Relaxed structures from a DFT study of these cases:
- the reaction N-H* + SiMe3(OMe) → N-SiMe3* + MeOH (SiMe3(OMe) = methoxytrimethylsilane) on amorphous Si3N4 with 4.3 NH2 and 4.3 NH per nm²
- methoxytrimethylsilane adsorbed on amorphous Si3N4 with 4.3 NH2 and 4.3 NH per nm²

They can include metastable forms and reference structures, such as a clean host or a free molecule. Learned potentials proposed many of the starting structures, and made any amorphous part.

A slab (C4H40N46OSi32), relaxed in r2SCAN+rVV10 with the first 39 atoms held:
123
Lattice="10.7284 0 0 0.5929 10.8538 0 0 0 30" pbc="T T F"
H 2.188 4.547 6
H 5.754 2.33 6.18
H 10.494 4.26 6.169
H 3.997 7.335 6.398
H 6.981 8.052 6.418
H 3.483 2.948 6.589
H 6.258 10.457 6.727
H 5.228 4.858 6.786
Si 1.007 4.578 6.898
H 1.956 8.568 7.009
H 10.335 1.802 7.178
N 3.734 6.919 7.282
Si 5.192 1.868 7.478
N 3.711 2.662 7.536
N 8.811 6.255 7.483
H 2.967 10.382 7.474
N 5.474 0.144 7.553
H 8.732 0.884 7.606
H 11.187 8.916 7.608
N 0.959 6.191 7.706
Si 7.428 7.49 7.714
N 8.138 0.096 7.828
Si 4.791 5.75 7.882
Si 2.231 7.385 7.867
N 10.335 8.554 8.019
N 1.193 3.546 8.276
Si 10.277 6.88 8.401
N 3.258 10.443 8.433
Si 10.619 2.415 8.501
N 6.178 6.616 8.522
Si 6.696 0.455 8.708
N 6.376 2.136 8.84
Si 2.89 3.427 8.774
Si 9.291 9.658 8.783
Si 8.696 4.95 8.914
N 7.897 8.588 8.904
N 9.094 3.269 8.985
N 3.942 4.813 9.137
N 2.371 7.853 9.543
Si 2.259 0.799 9.611
N 0.54 1.141 9.559
Si 3.481 9.262 9.636
Si 7.498 3.028 9.84
N 9.798 5.966 9.785
N 7.277 4.742 9.9
N 3.078 2.262 9.997
N 4.981 8.652 10.037
Si 6.643 8.914 10.039
Si 6.418 6.2 10.217
N 7.101 10.529 10.345
N 9.647 10.535 10.31
Si 3.919 5.088 10.823
N 3.41 10.565 10.807
Si 10.531 0.27 10.9
Si 1.965 7.06 11.107
N 7.018 7.592 11.102
N 5 6.282 11.233
N 2.296 5.333 11.287
Si 10.021 5.751 11.446
N 7.794 2.45 11.458
Si 8.428 10.339 11.502
Si 3.661 2.447 11.619
N 4.646 3.786 11.592
Si 4.719 7.936 11.638
N 0.955 9.669 11.596
N 10.503 4.111 11.799
N 11.107 7.047 11.759
N 4.741 1.257 12.233
N 3.035 7.982 12.151
N 10.509 1.351 12.279
Si 9.444 2.752 12.277
N 8.943 8.854 12.34
Si 4.373 10.695 12.251
Si 1.423 4.236 12.371
Si 10.619 8.572 12.411
Si 6.456 1.762 12.543
H 5.114 4.019 12.463
N 8.743 6.044 12.543
N 2.233 2.708 12.583
Si 7.886 7.51 12.564
N 5.266 9.264 12.653
Si 2.131 9.357 12.822
N 7.406 0.389 12.9
H 8.437 5.262 13.11
Si 1.308 1.399 13.27
N 2.941 10.804 13.316
H 5.184 9.112 13.659
H 7.846 10.646 13.7
N 6.198 2.853 13.833
N 9.035 3.205 13.91
N 0.843 8.811 13.866
N 1.295 4.841 14.002
N 7.011 7.415 14.04
H 0.879 5.764 14.063
H 6.963 3.385 14.222
H 9.816 3.699 14.331
H 5.388 2.763 14.424
H 8.794 2.422 14.507
H 2.177 4.865 14.502
H 6.62 8.212 14.52
H 0.943 8.132 14.607
H 7.421 6.784 14.714
H 3.296 7.127 14.704
N 1.023 1.784 14.915
H 0.832 2.754 15.124
H 5.542 0.287 15.226
H 4.744 6.413 15.393
H 0.446 1.163 15.464
H 3.812 0.466 15.589
C 3.812 6.924 15.647
O 5.169 9.385 15.652
C 5.321 10.788 15.862
H 2.148 9.807 16.003
H 3.197 6.242 16.241
Si 4.143 8.481 16.608
H 4.987 0.152 16.903
C 2.589 9.452 16.938
H 1.848 8.835 17.453
H 2.786 10.324 17.566
H 5.928 7.517 18.034
C 5.015 8.089 18.212
H 5.291 8.998 18.753
H 4.375 7.499 18.873
